Relaxed structures: P4/nmm NdOCl(001) on Fd-3m Si(100)

5 cells of NdOCl(001) on 5 of Si(100), with [1-20] along [01-3]; the film is strained by −4.7% and −4.7% in the plane and +5.9% along its normal. The learned potential PET-MAD placed the film on the substrate, for up to three pairs of terminations. DFT then relaxed up to 6 Å on each side of the interface, with the rest of the substrate held and the rest of the film rigid, and the same atoms of each slab alone.

The interface (30 Cl, 10 H, 30 Nd, 30 O and 85 Si atoms), relaxed in r2SCAN+rVV10:
185
Lattice="3.8403 7.6806 0 -7.6806 3.8403 0 0 0 60.48" pbc="T T F"
H -1.918 1.659 7.603
H -5.758 5.5 7.603
H -1.918 5.5 7.603
H 1.923 5.5 7.603
H -1.918 9.34 7.603
H -5.766 3.691 8.753
H -1.926 3.691 8.753
H -5.766 7.531 8.753
H -1.926 7.531 8.753
H 1.915 7.531 8.753
Si -1.92 2.223 8.976
Si -5.761 6.063 8.976
Si -1.92 6.063 8.976
Si 1.92 6.063 8.976
Si -1.92 9.904 8.976
Si -0.001 1.895 10.268
Si -3.842 5.736 10.268
Si -0.001 5.736 10.268
Si -3.842 9.576 10.268
Si -0.001 9.576 10.268
Si -3.84 3.818 11.624
Si 0 3.818 11.624
Si -3.84 7.658 11.624
Si 0 7.658 11.624
Si -3.84 11.498 11.624
Si -5.761 3.842 12.98
Si -1.921 3.842 12.98
Si 1.92 3.842 12.98
Si -1.921 7.683 12.98
Si 1.92 7.683 12.98
Si -1.92 1.92 14.335
Si -5.76 5.76 14.335
Si -1.92 5.76 14.335
Si 1.92 5.76 14.335
Si -1.92 9.601 14.335
Si -3.84 1.92 15.692
Si 0 1.92 15.692
Si -3.84 5.76 15.692
Si 0 5.76 15.692
Si -3.84 9.601 15.692
Si 0 0 17.05
Si -3.84 3.84 17.05
Si 0 3.84 17.05
Si -3.84 7.681 17.05
Si 0 7.681 17.05
Si -5.76 3.84 18.408
Si -1.92 3.84 18.408
Si 1.92 3.84 18.408
Si -1.92 7.681 18.408
Si 1.92 7.681 18.408
Si -1.92 1.92 19.766
Si -5.76 5.76 19.766
Si -1.92 5.76 19.766
Si 1.92 5.76 19.766
Si -1.92 9.601 19.766
Si -3.84 1.92 21.123
Si 0 1.92 21.123
Si -3.84 5.76 21.123
Si 0 5.76 21.123
Si -3.84 9.601 21.123
Si 0 0 22.481
Si -3.84 3.84 22.481
Si 0 3.84 22.481
Si -3.84 7.681 22.481
Si 0 7.681 22.481
Si -5.76 3.84 23.839
Si -1.92 3.84 23.839
Si 1.92 3.84 23.839
Si -1.92 7.681 23.839
Si 1.92 7.681 23.839
Si -1.92 1.92 25.197
Si -5.76 5.76 25.197
Si -1.92 5.76 25.197
Si 1.92 5.76 25.197
Si -1.92 9.601 25.197
Si -0.003 1.824 26.541
Si -3.833 5.861 26.545
Si -3.839 1.964 26.551
Si -0.001 5.725 26.553
Si -3.844 9.592 26.608
Si -3.864 3.952 27.845
Si -0.028 3.725 27.855
Si -0.061 7.686 27.873
Si -3.804 7.713 28.037
Si -3.844 11.489 28.019
Si -1.94 3.904 29.197
Si -5.687 3.886 29.309
Si -5.81 7.565 29.303
Si -1.838 7.719 29.404
Si 1.842 7.674 29.354
Si 0.839 5.68 30.085
Si -2.853 1.997 30.238
Si -1.446 5.691 30.646
Si -6.384 5.707 30.659
Si -1.322 9.714 30.668
Cl -2.087 2.25 32.605
Cl -4.444 5.501 32.607
Cl 1.137 4.715 32.814
Cl -3.773 10.75 32.791
Cl -1.26 7.695 33.008
Nd 0.617 1.938 34.144
Nd -4.81 2.702 34.139
Nd -1.678 5.056 34.144
Nd 1.381 7.314 34.272
Nd -3.994 8.118 34.251
O -0.545 3.488 35.381
O -3.238 3.877 35.356
O -5.926 4.256 35.416
O -5.542 6.93 35.45
O -0.92 0.821 35.465
O 2.531 5.787 35.54
O -0.162 6.156 35.506
O -2.846 6.55 35.465
O 0.222 8.889 35.471
O -2.464 9.267 35.496
Nd -2.084 2.368 36.689
Nd 0.98 4.611 36.74
Nd -4.382 5.388 36.691
Nd -1.31 7.717 36.738
Nd -3.608 10.807 36.75
Cl 0.607 1.954 38.116
Cl -4.769 2.722 38.116
Cl -1.697 5.026 38.116
Cl 1.375 7.33 38.116
Cl -4.001 8.098 38.116
Cl -2.081 2.34 39.93
Cl 0.991 4.644 39.93
Cl -4.385 5.412 39.93
Cl -1.313 7.716 39.93
Cl -3.617 10.789 39.93
Nd 0.605 1.956 41.326
Nd -4.771 2.724 41.326
Nd -1.699 5.028 41.326
Nd 1.374 7.332 41.326
Nd -4.003 8.1 41.326
O -0.931 0.803 42.602
O -0.547 3.491 42.605
O -3.235 3.875 42.602
O -5.923 4.259 42.605
O 2.525 5.795 42.605
O -0.163 6.179 42.602
O -2.851 6.564 42.605
O -5.539 6.948 42.602
O 0.221 8.868 42.605
O -2.467 9.252 42.602
Nd -2.082 2.34 43.88
Nd 0.99 4.644 43.88
Nd -4.386 5.412 43.88
Nd -1.314 7.717 43.88
Nd -3.618 10.789 43.88
Cl 0.607 1.954 45.278
Cl -4.769 2.722 45.278
Cl -1.697 5.026 45.278
Cl 1.375 7.33 45.278
Cl -4.001 8.098 45.278
Cl -2.081 2.34 47.092
Cl 0.991 4.644 47.092
Cl -4.385 5.412 47.092
Cl -1.313 7.716 47.092
Cl -3.617 10.789 47.092
Nd 0.606 1.957 48.545
Nd -4.77 2.725 48.545
Nd -1.698 5.029 48.545
Nd 1.374 7.333 48.545
Nd -4.002 8.101 48.545
O -0.927 0.804 49.861
O -0.542 3.492 49.863
O -3.231 3.876 49.861
O -5.918 4.26 49.863
O 2.53 5.796 49.863
O -0.159 6.18 49.861
O -2.846 6.564 49.863
O -5.535 6.948 49.861
O 0.226 8.868 49.863
O -2.463 9.253 49.861
Nd -2.08 2.339 51.183
Nd 0.992 4.643 51.183
Nd -4.385 5.411 51.183
Nd -1.312 7.715 51.183
Nd -3.617 10.788 51.183
Cl 0.61 1.954 52.695
Cl -4.767 2.723 52.695
Cl -1.694 5.027 52.695
Cl 1.378 7.331 52.695
Cl -3.999 8.099 52.695

The strained slab of P4/nmm NdOCl(001) alone (30 Cl, 30 Nd and 30 O atoms), relaxed in r2SCAN+rVV10:
90
Lattice="3.8403 7.6806 0 -7.6806 3.8403 0 0 0 33.6" pbc="T T F"
Cl -2.079 2.336 6.904
Cl 0.993 4.64 6.904
Cl -4.383 5.408 6.904
Cl -1.311 7.712 6.904
Cl -3.615 10.784 6.904
Nd 0.609 1.952 8.379
Nd -4.767 2.72 8.379
Nd -1.695 5.024 8.379
Nd 1.377 7.328 8.379
Nd -3.999 8.096 8.379
O -0.927 0.8 9.644
O -0.543 3.488 9.644
O -3.231 3.872 9.644
O -5.92 4.256 9.644
O 2.529 5.792 9.645
O -0.159 6.176 9.644
O -2.847 6.56 9.644
O -5.535 6.944 9.644
O 0.225 8.864 9.644
O -2.463 9.248 9.644
Nd -2.079 2.336 10.911
Nd 0.993 4.64 10.911
Nd -4.383 5.408 10.911
Nd -1.311 7.712 10.911
Nd -3.615 10.784 10.911
Cl 0.609 1.952 12.312
Cl -4.767 2.72 12.312
Cl -1.695 5.024 12.312
Cl 1.377 7.328 12.312
Cl -3.999 8.096 12.312
Cl -2.079 2.338 14.126
Cl 0.993 4.642 14.126
Cl -4.383 5.41 14.126
Cl -1.311 7.714 14.126
Cl -3.615 10.786 14.126
Nd 0.607 1.954 15.522
Nd -4.769 2.721 15.522
Nd -1.697 5.026 15.522
Nd 1.375 7.33 15.522
Nd -4.001 8.098 15.522
O -0.929 0.801 16.798
O -0.545 3.489 16.801
O -3.234 3.873 16.798
O -5.922 4.257 16.801
O 2.527 5.793 16.801
O -0.161 6.177 16.798
O -2.85 6.561 16.801
O -5.538 6.945 16.798
O 0.223 8.866 16.801
O -2.466 9.25 16.798
Nd -2.081 2.338 18.075
Nd 0.992 4.642 18.075
Nd -4.385 5.41 18.075
Nd -1.312 7.715 18.075
Nd -3.617 10.787 18.075
Cl 0.609 1.952 19.474
Cl -4.767 2.72 19.474
Cl -1.695 5.024 19.474
Cl 1.377 7.328 19.474
Cl -3.999 8.096 19.474
Cl -2.079 2.338 21.288
Cl 0.993 4.642 21.288
Cl -4.383 5.41 21.288
Cl -1.311 7.714 21.288
Cl -3.615 10.786 21.288
Nd 0.608 1.955 22.741
Nd -4.768 2.723 22.741
Nd -1.696 5.027 22.741
Nd 1.376 7.331 22.741
Nd -4 8.099 22.741
O -0.926 0.802 24.057
O -0.54 3.489 24.059
O -3.23 3.874 24.057
O -5.917 4.258 24.059
O 2.532 5.794 24.059
O -0.158 6.178 24.057
O -2.844 6.562 24.059
O -5.534 6.946 24.057
O 0.228 8.866 24.059
O -2.462 9.25 24.057
Nd -2.079 2.337 25.379
Nd 0.993 4.641 25.379
Nd -4.383 5.409 25.379
Nd -1.311 7.713 25.379
Nd -3.615 10.786 25.379
Cl 0.611 1.952 26.891
Cl -4.765 2.72 26.891
Cl -1.693 5.025 26.891
Cl 1.379 7.329 26.891
Cl -3.997 8.097 26.891
